Relaxed structures from a DFT study of these cases:
- a regular Si-Si bond with added Cl near the interface of SiO2 on Si(001) (model 2)
- a regular Si-Si bond near the interface of SiO2 on Si(001) (model 2)

They can include metastable forms and reference structures, such as a clean host or a free molecule. Learned potentials proposed many of the starting structures, and made any amorphous part.

A periodic cell (ClH6O84Si167, charge -1), relaxed in r2SCAN:
258
Lattice="12.1738 0 0 0 12.1738 0 0.0833 -0.0539 29.9199" pbc="T T T"
H 12.092 8.17 0.05
Si 9.051 6.945 0.215
Si 7.032 10.746 0.544
Si 4.09 5.227 0.66
O 7.828 7.928 0.653
Si 0.919 0.414 0.831
O 8.581 5.568 0.924
O 3.818 6.776 1.04
H 3.512 1.223 1.085
Si 10.051 3.008 1.095
Si 11.143 7.749 1.095
O 2.024 11.415 1.125
Si 4.896 1.75 1.208
Si 0.014 4.093 1.222
Si 10.898 11.644 1.263
Si 7.296 8.831 1.939
O 2.958 9.083 1.86
Si 6.127 0.045 2.207
Si 8.715 4.583 2.231
Si 1.116 2.332 2.308
Si 4.72 3.744 2.365
Si 3.511 7.634 2.399
Si 2.491 10.548 2.436
Si 9.897 1.147 2.478
Si 12.034 6.061 2.465
Si 10.967 9.65 2.462
Si 6.72 4.26 3.533
Si 5.56 7.981 3.491
Si 7.906 0.653 3.63
Si 9.007 9.175 3.617
Si 4.328 11.477 3.598
Si 2.943 2.992 3.68
Si 1.775 6.665 3.701
Si 10.25 5.449 3.82
Si 0.615 10.211 3.815
Si 11.621 1.806 3.874
Si 6.104 6.112 4.893
Si 3.656 1.14 4.963
Si 7.285 2.463 4.987
Si 2.372 4.825 5.047
Si 9.61 7.337 5.043
Si 4.908 9.694 5
Si 8.46 10.981 5.009
Si 0.022 12.093 5.116
Si 10.943 3.644 5.159
Si 1.19 8.418 5.159
Si 5.462 1.802 6.339
Si 4.266 5.46 6.311
Si 1.868 0.546 6.402
Si 9.084 3.018 6.427
Si 7.828 6.69 6.407
Si 11.471 7.874 6.429
Si 3.071 9.075 6.388
Si 6.671 10.338 6.391
Si 10.308 11.526 6.387
Si 0.597 4.255 6.478
Si 4.855 3.624 7.707
Si 3.647 7.26 7.739
Si 6.065 12.157 7.731
Si 9.713 1.17 7.756
Si 1.228 2.378 7.759
Si 8.47 4.854 7.767
Si 12.117 6.071 7.807
Si 7.249 8.52 7.77
Si 10.898 9.719 7.769
Si 2.448 10.901 7.755
Si 7.899 0.534 9.1
Si 11.563 1.76 9.109
Si 3.043 3.006 9.111
Si 6.653 4.21 9.116
Si 10.298 5.442 9.147
Si 1.799 6.704 9.114
Si 5.427 7.905 9.124
Si 9.078 9.113 9.126
Si 0.58 10.324 9.092
Si 4.255 11.536 9.104
Si 7.27 2.339 10.434
Si 2.412 4.855 10.435
Si 6.069 6.074 10.439
Si 3.635 1.158 10.485
Si 10.919 3.575 10.452
Si 9.687 7.296 10.464
Si 1.169 8.532 10.487
Si 4.842 9.744 10.486
Si 8.491 10.922 10.517
Si 12.166 12.117 10.505
Si 5.476 1.722 11.83
Si 9.09 2.914 11.787
Si 0.576 4.24 11.774
Si 4.239 5.467 11.791
Si 7.877 6.696 11.811
Si 11.494 7.934 11.843
Si 2.985 9.188 11.832
Si 1.825 0.534 11.888
Si 6.672 10.286 11.867
Si 10.347 11.504 11.885
Si 8.485 4.794 13.041
Si 1.229 2.431 13.129
Si 4.893 3.6 13.094
Si 12.072 6.057 13.103
Si 3.594 7.338 13.093
Si 9.729 1.147 13.237
Si 7.375 8.475 13.285
Si 10.947 9.723 13.329
Si 6.043 12.085 13.253
Si 2.411 10.908 13.378
Si 3.106 2.977 14.446
Si 6.69 4.251 14.446
Si 10.234 5.422 14.435
Si 1.743 6.696 14.374
Si 5.409 7.943 14.444
Si 11.607 1.862 14.511
Si 7.867 0.538 14.594
Si 9.107 9.308 14.743
Si 0.553 10.318 14.798
Si 4.284 11.467 14.752
Si 8.676 7.065 15.118
Si 2.563 4.916 15.61
Si 6.098 6.135 15.712
Si 7.413 2.485 15.806
Si 11.018 3.713 15.862
Si 12.153 0.156 16.031
Si 3.703 1.256 15.956
Si 1.161 8.302 16.006
Si 4.884 9.533 16.119
Si 8.502 11.077 16.203
O 7.566 6.683 16.336
Si 0.798 4.412 17.019
Si 4.13 5.979 17.025
Si 5.617 1.995 17.176
Si 9.354 2.668 17.176
Si 10.113 0.372 17.273
Si 3.222 8.207 17.294
Si 1.855 0.801 17.354
Cl 10.075 6.25 17.529
Si 11.963 7.127 17.584
Si 6.794 9.949 17.555
O 0.68 5.818 17.942
O 5.377 3.334 18.076
O 6.111 0.859 18.227
H 2.232 11.791 18.172
Si 1.579 2.859 18.532
O 9.072 3.367 18.662
Si 4.302 4.37 18.701
O 11.687 8.05 18.874
O 2.975 8.512 18.902
O 10.252 10.197 19.023
Si 6.064 11.621 19
O 2.985 3.494 19.1
Si 7.399 8.453 19.413
Si 10.603 11.734 19.394
O 6.436 7.121 19.515
O 8.991 8.051 19.616
O 4.568 11.463 19.623
Si 10.455 8.747 19.667
O 0.544 2.862 19.787
O 12.154 11.848 19.904
O 4.936 4.979 20.063
O 7.104 11.682 20.249
Si 8.929 3.182 20.261
Si 3.005 8.358 20.514
O 7.953 1.94 20.579
Si 5.479 6.393 20.622
H 7.041 9.238 20.617
O 9.686 -0.035 20.677
O 2.405 0.116 20.87
O 10.368 2.846 20.914
Si 8.17 0.41 21.047
O 8.302 4.478 21.014
O 4.192 7.333 20.958
Si 3.715 11.329 20.981
O 1.547 7.928 21.071
O 11.102 8.894 21.139
Si 0.829 0.025 21.245
Si 11.949 2.781 21.192
O 3.295 9.792 21.183
Si 0.116 8.02 21.826
O 0.248 1.395 21.882
O 6.362 6.004 21.936
O 11.699 6.516 21.862
O 0.132 3.97 22.203
Si 7.374 4.791 22.316
O 0.721 11.043 22.347
O 4.624 11.725 22.253
H 7.978 0.255 22.492
O 6.597 3.429 22.75
Si 12.014 5.364 22.935
O 0.246 8.699 23.302
O 8.261 5.221 23.61
Si 0.105 10.285 23.617
O 1.164 5.822 23.719
Si 4.642 0.027 23.789
O 4.989 1.596 23.768
O 10.749 10.788 23.8
O 10.831 5.314 24.018
Si 6.139 2.661 24.099
O 3.188 11.946 24.45
Si 9.451 4.793 24.627
O 9.589 3.18 24.739
O 5.751 11.425 24.656
O 7.361 1.869 24.823
O 8.239 10.638 24.781
O 5.606 6.368 24.949
O 6.339 8.892 24.949
O 0.975 10.616 24.948
O 3.248 5.209 25.003
Si 9.755 11.109 25.035
O 5.523 3.761 25.098
Si 1.665 5.407 25.183
O 9.684 0.548 25.253
Si 8.858 1.927 25.449
Si 6.759 10.396 25.361
Si 4.753 5.106 25.5
Si 2.426 11.037 25.539
O 0.977 3.979 25.58
Si 6.058 7.611 25.876
O 3.32 9.736 25.9
O 9.225 5.456 26.09
O 1.305 6.611 26.211
O 10.341 10.186 26.224
O 2.924 2.517 26.557
O 7.391 7.245 26.712
O 0.469 1.557 26.807
Si 1.374 2.927 26.757
O 4.869 7.923 26.925
O 2.217 11.807 26.943
O 8.773 2.246 27.027
O 6.701 10.525 26.993
O 4.735 5.175 27.116
H 3.614 2.642 27.217
Si 8.284 6.025 27.278
Si 3.746 9.01 27.294
O 12.04 8.504 27.496
Si 1.112 7.43 27.598
Si 11.156 9.88 27.574
Si 0.924 0.25 27.689
O 7.305 4.817 27.76
O 2.445 8.3 27.936
O 12.047 11.208 27.85
O 5.434 2.919 28.073
O 1.095 3.714 28.125
O 5.528 0.296 28.249
Si 5.77 4.512 28.152
O 4.437 10.059 28.328
Si 5.856 10.868 28.365
O 9.281 0.154 28.487
Si 8.878 1.724 28.538
O 9.151 6.593 28.525
O 0.936 6.287 28.748
O 10.023 9.795 28.754
Si 5.867 1.676 29.038
O 1.251 0.781 29.185
O 7.459 1.83 29.299
Si 1.302 4.782 29.3
O 9.883 2.649 29.398
O 5.484 5.122 29.611
Si 9.396 11.096 29.58
O 2.881 4.681 29.724

A periodic cell (ClH6O84Si167, net moment 1 μB), relaxed in r2SCAN:
258
Lattice="12.1738 0 0 0 12.1738 0 0.0833 -0.0539 29.9199" pbc="T T T"
H 12.107 8.189 0.057
Si 9.056 6.955 0.206
Si 7.025 10.755 0.544
Si 4.103 5.247 0.667
O 7.839 7.941 0.657
Si 0.931 0.416 0.81
O 8.588 5.582 0.924
H 3.519 1.235 1.107
Si 10.051 3.015 1.082
O 3.847 6.797 1.055
Si 11.15 7.761 1.091
O 2.035 11.426 1.138
Si 4.904 1.762 1.214
Si 0.015 4.101 1.217
Si 10.903 11.651 1.252
Si 7.304 8.846 1.938
O 2.972 9.101 1.882
Si 6.135 0.058 2.213
Si 8.72 4.595 2.226
Si 1.123 2.338 2.296
Si 4.726 3.758 2.371
Si 3.526 7.65 2.411
Si 9.906 1.156 2.474
Si 12.04 6.071 2.461
Si 10.979 9.662 2.461
Si 2.501 10.566 2.45
Si 6.726 4.276 3.536
Si 5.572 8.002 3.503
Si 7.915 0.669 3.635
Si 9.018 9.195 3.618
Si 4.339 11.498 3.614
Si 2.944 3.006 3.68
Si 1.781 6.676 3.702
Si 10.257 5.463 3.816
Si 0.623 10.226 3.823
Si 11.631 1.816 3.869
Si 6.112 6.13 4.899
Si 3.661 1.164 4.977
Si 7.29 2.483 4.995
Si 9.62 7.354 5.04
Si 4.92 9.713 5.015
Si 8.474 10.999 5.015
Si 2.374 4.839 5.052
Si 0.032 12.109 5.123
Si 10.953 3.659 5.153
Si 1.204 8.43 5.163
Si 4.271 5.482 6.313
Si 1.875 0.562 6.416
Si 5.466 1.835 6.357
Si 9.096 3.041 6.427
Si 7.84 6.711 6.405
Si 11.481 7.891 6.427
Si 3.082 9.089 6.402
Si 6.685 10.362 6.402
Si 10.319 11.546 6.398
Si 0.596 4.271 6.484
Si 6.075 0.011 7.738
Si 4.854 3.665 7.727
Si 9.726 1.199 7.76
Si 1.226 2.396 7.77
Si 8.483 4.88 7.766
Si 12.121 6.094 7.812
Si 3.658 7.272 7.754
Si 7.262 8.537 7.772
Si 10.914 9.733 7.774
Si 2.453 10.912 7.769
Si 7.91 0.581 9.102
Si 11.567 1.779 9.128
Si 3.027 3.048 9.125
Si 6.67 4.254 9.126
Si 1.801 6.722 9.126
Si 5.449 7.917 9.136
Si 9.093 9.127 9.129
Si 0.587 10.333 9.116
Si 4.262 11.566 9.107
Si 10.303 5.469 9.155
Si 7.278 2.385 10.449
Si 3.627 1.194 10.473
Si 10.936 3.611 10.466
Si 2.389 4.887 10.475
Si 6.084 6.099 10.486
Si 9.71 7.324 10.493
Si 1.179 8.539 10.514
Si 4.845 9.76 10.486
Si 8.52 10.955 10.499
Si 12.164 12.127 10.524
Si 5.461 1.765 11.814
Si 9.111 2.955 11.794
Si 0.548 4.289 11.845
Si 4.24 5.483 11.805
Si 3.004 9.199 11.848
Si 6.679 10.374 11.828
Si 1.826 0.573 11.879
Si 7.909 6.72 11.858
Si 11.504 7.945 11.889
Si 10.343 11.502 11.914
Si 1.222 2.454 13.148
Si 4.871 3.615 13.106
Si 8.51 4.802 13.083
Si 3.624 7.343 13.112
Si 9.718 1.166 13.228
Si 12.026 6.102 13.226
Si 7.326 8.604 13.202
Si 6.021 12.136 13.244
Si 2.411 10.95 13.349
Si 10.935 9.705 13.388
Si 6.685 4.251 14.431
Si 1.771 6.743 14.405
Si 5.462 7.966 14.443
Si 11.596 1.838 14.499
Si 3.091 3.007 14.472
Si 7.84 0.601 14.571
Si 10.177 5.416 14.617
Si 4.265 11.506 14.735
Si 9.011 9.307 14.76
Si 0.593 10.349 14.786
Si 2.565 4.949 15.646
Si 6.235 6.166 15.686
Si 7.404 2.51 15.827
Si 10.98 3.624 15.893
Si 12.173 0.155 16.022
Si 3.692 1.279 15.967
Si 8.613 6.573 16.021
O 9.071 8.15 15.97
Si 1.286 8.402 16.015
Si 4.9 9.581 16.078
Si 8.452 11.125 16.15
Si 0.734 4.403 16.988
Si 4.205 6.012 16.999
Si 11.8 7.13 17.143
Si 10.119 0.316 17.22
Si 5.603 2.017 17.186
Si 9.334 2.567 17.226
Si 3.314 8.242 17.286
Si 1.847 0.835 17.369
Si 6.757 10.009 17.503
O 0.357 5.814 17.783
Cl 8.867 5.793 17.914
O 5.369 3.373 18.053
H 2.237 11.825 18.179
O 6.093 0.92 18.278
O 11.076 7.783 18.422
Si 1.549 2.906 18.542
Si 4.306 4.407 18.695
O 9.044 3.043 18.781
O 3.105 8.541 18.893
O 10.317 10.175 18.893
Si 6.06 11.648 18.985
O 2.966 3.556 19.055
Si 10.634 11.693 19.338
Si 7.188 8.533 19.408
O 6.325 7.136 19.467
Si 10.301 8.689 19.483
O 4.585 11.441 19.63
O 8.768 8.242 19.71
O 0.545 2.892 19.817
O 12.185 11.864 19.828
O 4.915 4.968 20.082
O 7.162 11.645 20.175
Si 8.929 3.049 20.392
Si 3.031 8.353 20.503
Si 5.454 6.387 20.632
H 6.66 9.294 20.56
O 9.732 12.056 20.64
O 11.148 8.726 20.848
O 2.421 0.088 20.862
O 7.995 1.833 20.888
O 1.546 7.894 20.943
O 10.397 2.842 21.018
O 8.271 4.397 21.014
O 4.171 7.31 21.009
Si 3.733 11.309 20.991
Si 8.22 0.25 21.103
Si 0.837 -0.006 21.2
Si 11.983 2.762 21.243
O 3.296 9.776 21.204
Si 0.105 7.933 21.681
O 11.745 6.414 21.784
O 0.277 1.35 21.872
O 6.396 6.021 21.903
O 4.655 11.719 22.247
O 0.203 3.911 22.285
Si 7.356 4.774 22.313
O 0.671 10.98 22.255
H 8.035 12.053 22.505
O 6.513 3.46 22.759
Si 12.037 5.335 22.939
O 0.149 8.647 23.145
Si 0.069 10.22 23.531
O 8.255 5.193 23.6
O 1.16 5.847 23.737
Si 4.636 0.014 23.79
O 4.965 1.586 23.79
O 10.727 10.751 23.767
O 10.822 5.32 23.987
Si 6.112 2.66 24.107
O 3.168 11.896 24.403
Si 9.454 4.786 24.615
O 9.607 3.174 24.738
O 5.743 11.422 24.67
O 7.368 1.875 24.783
O 0.976 10.508 24.849
O 8.231 10.623 24.785
O 3.245 5.203 25.013
O 5.605 6.357 24.957
O 6.324 8.888 24.954
Si 9.751 11.094 25.015
O 5.511 3.742 25.137
O 9.682 0.536 25.218
Si 1.664 5.417 25.195
Si 8.859 1.919 25.426
Si 6.752 10.39 25.367
Si 4.749 5.1 25.514
Si 2.396 10.98 25.48
O 0.971 3.991 25.596
Si 6.053 7.606 25.881
O 3.308 9.705 25.885
O 9.225 5.455 26.077
O 1.311 6.622 26.221
O 10.347 10.182 26.208
O 2.909 2.47 26.557
O 7.392 7.246 26.71
O 0.45 1.567 26.813
Si 1.372 2.925 26.759
O 4.869 7.918 26.937
O 2.154 11.77 26.868
O 8.762 2.227 27.009
O 6.701 10.526 27
O 4.728 5.181 27.131
H 3.619 2.668 27.178
Si 8.287 6.024 27.268
Si 3.739 9.006 27.29
O 12.036 8.51 27.503
Si 1.11 7.439 27.606
Si 11.144 9.881 27.569
Si 0.91 0.243 27.664
O 7.308 4.819 27.759
O 12.017 11.218 27.856
O 2.441 8.307 27.951
O 5.429 2.928 28.081
O 1.129 3.712 28.134
Si 5.773 4.52 28.157
O 5.52 0.302 28.254
O 4.424 10.071 28.314
Si 5.844 10.874 28.361
O 9.276 0.156 28.487
Si 8.873 1.725 28.525
O 9.154 6.595 28.519
O 10.006 9.794 28.747
O 0.929 6.292 28.754
Si 5.865 1.683 29.038
O 1.281 0.754 29.161
O 7.458 1.834 29.295
Si 1.31 4.792 29.301
O 9.878 2.652 29.388
O 5.495 5.13 29.62
Si 9.391 11.097 29.575
O 2.884 4.709 29.747

A periodic cell (ClH6O84Si167, net moment 1 μB), relaxed in r2SCAN:
258
Lattice="12.1738 0 0 0 12.1738 0 0.0833 -0.0539 29.9199" pbc="T T T"
H 12.103 8.171 0.055
Si 9.054 6.947 0.214
Si 7.033 10.748 0.541
Si 4.09 5.232 0.657
O 7.832 7.932 0.651
Si 0.919 0.416 0.83
O 8.581 5.574 0.93
O 3.821 6.78 1.042
H 3.512 1.225 1.095
Si 10.051 3.01 1.095
Si 11.146 7.751 1.093
O 2.025 11.419 1.13
Si 4.896 1.753 1.207
Si 0.014 4.095 1.218
Si 10.898 11.646 1.264
Si 7.297 8.835 1.934
O 2.96 9.087 1.868
Si 6.129 0.048 2.204
Si 8.714 4.585 2.23
Si 1.115 2.334 2.307
Si 4.72 3.748 2.364
Si 3.513 7.637 2.399
Si 2.492 10.553 2.439
Si 9.899 1.149 2.48
Si 12.033 6.061 2.463
Si 10.97 9.651 2.461
Si 6.719 4.262 3.531
Si 5.562 7.984 3.489
Si 7.906 0.655 3.629
Si 9.008 9.177 3.614
Si 4.332 11.483 3.599
Si 2.942 2.996 3.678
Si 1.774 6.666 3.699
Si 10.251 5.45 3.819
Si 0.616 10.213 3.817
Si 11.623 1.808 3.875
Si 6.103 6.115 4.89
Si 3.656 1.147 4.964
Si 7.285 2.466 4.986
Si 2.369 4.827 5.047
Si 9.61 7.339 5.039
Si 4.909 9.696 4.998
Si 8.461 10.983 5.006
Si 0.024 12.095 5.116
Si 10.944 3.646 5.158
Si 1.192 8.418 5.158
Si 5.463 1.81 6.341
Si 4.266 5.463 6.306
Si 1.869 0.548 6.401
Si 9.084 3.02 6.425
Si 7.828 6.692 6.402
Si 11.471 7.875 6.424
Si 3.074 9.076 6.386
Si 6.672 10.34 6.388
Si 10.307 11.527 6.385
Si 0.593 4.257 6.48
Si 6.063 -0.014 7.724
Si 4.855 3.635 7.71
Si 3.649 7.259 7.736
Si 9.714 1.173 7.752
Si 1.225 2.378 7.759
Si 8.468 4.859 7.763
Si 12.112 6.075 7.806
Si 7.247 8.521 7.765
Si 10.899 9.718 7.764
Si 2.449 10.9 7.752
Si 7.895 0.545 9.09
Si 11.561 1.757 9.109
Si 3.04 3.009 9.107
Si 6.656 4.225 9.122
Si 10.292 5.444 9.147
Si 1.798 6.704 9.108
Si 5.43 7.903 9.124
Si 9.078 9.113 9.12
Si 0.58 10.325 9.087
Si 4.254 11.541 9.099
Si 7.262 2.344 10.432
Si 10.917 3.576 10.45
Si 2.41 4.856 10.431
Si 3.627 1.16 10.478
Si 6.066 6.083 10.462
Si 9.688 7.301 10.47
Si 1.174 8.534 10.477
Si 4.833 9.742 10.48
Si 8.498 10.931 10.501
Si 12.165 12.112 10.505
Si 5.463 1.727 11.822
Si 9.088 2.906 11.779
Si 0.579 4.232 11.77
Si 4.23 5.465 11.796
Si 7.882 6.711 11.837
Si 11.502 7.933 11.832
Si 2.981 9.188 11.833
Si 6.662 10.331 11.839
Si 1.823 0.533 11.883
Si 10.343 11.498 11.886
Si 8.46 4.776 13.029
Si 1.224 2.425 13.129
Si 4.87 3.594 13.094
Si 12.083 6.06 13.089
Si 3.59 7.336 13.093
Si 9.719 1.139 13.237
Si 7.326 8.55 13.236
Si 10.943 9.704 13.325
Si 6.026 12.097 13.258
Si 2.404 10.911 13.374
Si 6.676 4.218 14.44
Si 10.24 5.372 14.383
Si 1.742 6.696 14.381
Si 5.407 7.954 14.441
Si 11.602 1.845 14.502
Si 3.091 2.973 14.456
Si 7.86 0.52 14.595
Si 9.082 9.246 14.719
Si 0.545 10.33 14.794
Si 4.272 11.466 14.759
Si 8.918 7.03 15.369
Si 2.552 4.916 15.619
Si 6.096 6.122 15.673
Si 7.403 2.464 15.813
Si 11.004 3.688 15.85
Si 12.147 0.156 16.039
Si 3.691 1.253 15.965
Si 1.193 8.331 15.997
Si 4.891 9.536 16.129
Si 8.49 11.041 16.201
O 7.578 6.64 16.28
Si 0.77 4.405 17.011
Si 4.14 5.974 17.016
Si 5.606 1.984 17.183
Si 9.343 2.653 17.177
Si 10.103 0.349 17.273
Si 3.242 8.202 17.304
Si 1.846 0.799 17.364
Cl 10.014 6.396 17.448
Si 12.003 7.187 17.575
Si 6.793 9.939 17.572
O 0.59 5.807 17.928
O 5.375 3.326 18.079
O 6.105 0.844 18.223
H 2.22 11.788 18.18
Si 1.563 2.863 18.534
O 9.09 3.382 18.65
Si 4.304 4.369 18.7
O 11.674 8.034 18.895
O 2.976 8.494 18.906
O 10.251 10.185 19.028
Si 6.055 11.615 19.012
O 2.973 3.508 19.076
Si 7.396 8.446 19.442
Si 10.596 11.725 19.403
O 6.436 7.114 19.525
O 8.989 8.046 19.649
O 4.558 11.452 19.621
Si 10.453 8.747 19.699
O 0.538 2.871 19.79
O 12.146 11.848 19.904
O 4.928 4.978 20.061
Si 8.929 3.183 20.252
O 7.093 11.679 20.259
O 7.949 1.938 20.535
Si 3.004 8.351 20.525
Si 5.477 6.385 20.636
H 7.031 9.239 20.635
O 9.673 12.131 20.677
O 2.398 0.114 20.861
O 10.362 2.835 20.907
Si 8.161 0.419 21.045
O 8.302 4.478 21.002
O 4.193 7.33 20.967
Si 3.707 11.326 20.986
O 1.544 7.917 21.071
Si 0.825 0.022 21.248
Si 11.942 2.78 21.198
O 11.111 8.899 21.158
O 3.287 9.788 21.181
Si 0.123 8.016 21.847
O 0.245 1.393 21.88
O 6.362 5.99 21.94
O 11.693 6.518 21.874
O 0.12 3.971 22.205
Si 7.385 4.784 22.319
O 0.721 11.039 22.346
O 4.617 11.722 22.253
H 7.97 0.291 22.491
O 6.622 3.415 22.749
Si 12.015 5.363 22.947
O 0.261 8.7 23.315
O 8.279 5.225 23.6
Si 0.11 10.288 23.626
O 1.174 5.82 23.714
Si 4.644 0.028 23.79
O 4.997 1.595 23.758
O 10.753 10.787 23.802
O 10.843 5.313 24.037
Si 6.148 2.655 24.101
O 3.19 11.953 24.454
Si 9.456 4.792 24.632
O 9.587 3.178 24.735
O 5.753 11.422 24.651
O 7.364 1.86 24.831
O 8.242 10.644 24.776
O 5.62 6.367 24.948
O 6.348 8.891 24.948
O 3.258 5.214 24.996
O 0.979 10.626 24.953
Si 9.758 11.109 25.038
O 5.529 3.761 25.089
Si 1.675 5.408 25.18
O 9.692 0.547 25.256
Si 6.764 10.397 25.359
Si 8.862 1.925 25.452
Si 4.762 5.107 25.496
Si 2.433 11.042 25.545
O 0.989 3.978 25.576
Si 6.065 7.611 25.875
O 3.326 9.74 25.899
O 9.223 5.452 26.092
O 1.309 6.61 26.208
O 10.339 10.182 26.226
O 2.931 2.51 26.557
O 7.395 7.248 26.718
O 0.476 1.557 26.804
Si 1.383 2.926 26.754
O 4.871 7.92 26.92
O 8.78 2.249 27.029
O 6.705 10.53 26.991
O 2.223 11.806 26.951
O 4.739 5.173 27.112
H 3.623 2.646 27.213
Si 8.286 6.024 27.281
Si 3.75 9.008 27.291
O 12.044 8.505 27.496
Si 1.116 7.431 27.594
Si 11.159 9.88 27.574
Si 0.926 0.252 27.688
O 7.308 4.817 27.766
O 12.047 11.212 27.849
O 2.449 8.299 27.933
O 5.435 2.92 28.074
O 1.101 3.714 28.121
Si 5.772 4.513 28.151
O 5.527 0.296 28.25
O 4.442 10.055 28.327
Si 5.857 10.869 28.361
O 9.282 0.155 28.489
Si 8.879 1.725 28.539
O 9.157 6.591 28.527
O 0.939 6.289 28.747
O 10.028 9.795 28.758
Si 5.867 1.676 29.036
O 1.248 0.784 29.187
O 7.46 1.829 29.301
Si 1.304 4.783 29.294
O 9.883 2.648 29.402
O 5.484 5.124 29.611
Si 9.399 11.096 29.579
O 2.879 4.682 29.73
